Relaxed surfaces of Ni7SnP2 (I4/mmm)

Miller indices refer to the conventional cell with roughly a = 3.7 Å, c = 18.0 Å. A slab's termination, or an adsorbate's site, needn't be the most stable one. Unless it was free, the lattice is the bulk crystal's, which may come from another functional.

A (001) slab (14 Ni, 4 P and 2 Sn atoms, net moment 0.6 μB), relaxed in r2SCAN with the first 10 atoms held:
20
Lattice="5.1982 0 0 0 5.1982 0 0 0 21.2843" pbc="T T F"
Ni 3.473 0.874 6.056
Ni 0.874 1.725 6.056
Ni 4.324 3.473 6.056
Ni 1.725 4.324 6.056
P 0 0 7.007
P 2.599 2.599 7.007
Ni 1.3 1.3 8.447
Ni 3.899 1.3 8.447
Ni 1.3 3.899 8.447
Ni 3.899 3.899 8.447
P 2.599 0 9.768
P 0 2.599 9.768
Ni 1.301 1.298 11.006
Ni 3.9 1.301 11.006
Ni 1.298 3.898 11.006
Ni 3.898 3.9 11.006
Ni 2.599 0 12.764
Ni 0 2.599 12.764
Sn 0 0 12.987
Sn 2.599 2.599 12.987

A (001) slab with C added as an adsorbate (1 C, 14 Ni, 4 P and 2 Sn atoms, net moment 0.7 μB), relaxed in r2SCAN with the first 10 atoms held:
21
Lattice="5.1982 0 0 0 5.1982 0 0 0 21.2843" pbc="T T F"
Sn 0 0 5.798
Sn 2.599 2.599 5.798
Ni 2.599 0 6.022
Ni 0 2.599 6.022
Ni 1.3 1.3 7.78
Ni 3.899 1.3 7.78
Ni 1.3 3.899 7.78
Ni 3.899 3.899 7.78
P 2.599 0 9.003
P 0 2.599 9.003
Ni 1.296 1.303 10.336
Ni 3.903 1.303 10.336
Ni 1.296 3.895 10.336
Ni 3.903 3.895 10.336
P 0.001 0 11.685
P 2.6 2.599 11.685
Ni 1.367 1.233 12.905
Ni 3.833 1.233 12.905
Ni 1.368 3.966 12.905
Ni 3.833 3.966 12.905
C 2.601 0.001 13.48

A (001) slab (14 Ni, 4 P and 2 Sn atoms, net moment 1 μB), relaxed in r2SCAN with the first 10 atoms held:
20
Lattice="5.1982 0 0 0 5.1982 0 0 0 21.2843" pbc="T T F"
Sn 0 0 5.798
Sn 2.599 2.599 5.798
Ni 2.599 0 6.022
Ni 0 2.599 6.022
Ni 1.3 1.3 7.78
Ni 3.899 1.3 7.78
Ni 1.3 3.899 7.78
Ni 3.899 3.899 7.78
P 2.599 0 9.003
P 0 2.599 9.003
Ni 1.3 1.3 10.335
Ni 3.899 1.299 10.335
Ni 1.3 3.899 10.335
Ni 3.899 3.899 10.335
P 0.001 0 11.727
P 2.6 2.599 11.727
Ni 1.303 1.297 12.864
Ni 3.897 1.298 12.864
Ni 1.304 3.902 12.864
Ni 3.897 3.902 12.864

A (001) slab with O added as an adsorbate (14 Ni, 1 O, 4 P and 2 Sn atoms, net moment 1.2 μB), relaxed in r2SCAN with the first 10 atoms held:
21
Lattice="5.1982 0 0 0 5.1982 0 0 0 21.2843" pbc="T T F"
Sn 0 0 5.798
Sn 2.599 2.599 5.798
Ni 2.599 0 6.022
Ni 0 2.599 6.022
Ni 1.3 1.3 7.78
Ni 3.899 1.3 7.78
Ni 1.3 3.899 7.78
Ni 3.899 3.899 7.78
P 2.599 0 9.003
P 0 2.599 9.003
Ni 3.917 1.318 10.271
Ni 1.273 1.252 10.351
Ni 1.288 3.887 10.405
Ni 3.851 3.872 10.351
P 2.555 2.482 11.766
P 5.081 5.154 11.766
Ni 2.797 0.198 12.021
Ni 0.94 1.418 12.927
Ni 4.017 3.539 12.927
Ni 1.259 3.858 12.989
O 0.1 2.699 13.907

A (001) slab (14 Ni, 4 P and 2 Sn atoms, net moment 1.2 μB), relaxed in r2SCAN with the first 10 atoms held:
20
Lattice="5.1982 0 0 0 5.1982 0 0 0 21.2843" pbc="T T F"
Sn 0 0 5.798
Sn 2.599 2.599 5.798
Ni 2.599 0 6.022
Ni 0 2.599 6.022
Ni 1.3 1.3 7.78
Ni 3.899 1.3 7.78
Ni 1.3 3.899 7.78
Ni 3.899 3.899 7.78
P 2.599 0 9.003
P 0 2.599 9.003
Ni 1.332 1.268 10.332
Ni 3.932 1.333 10.332
Ni 1.267 3.866 10.337
Ni 3.867 3.931 10.332
P 5.195 0 11.768
P 2.599 2.596 11.768
Ni 3.466 0.867 12.708
Ni 0.867 1.728 12.708
Ni 4.327 3.466 12.708
Ni 1.721 4.32 12.713
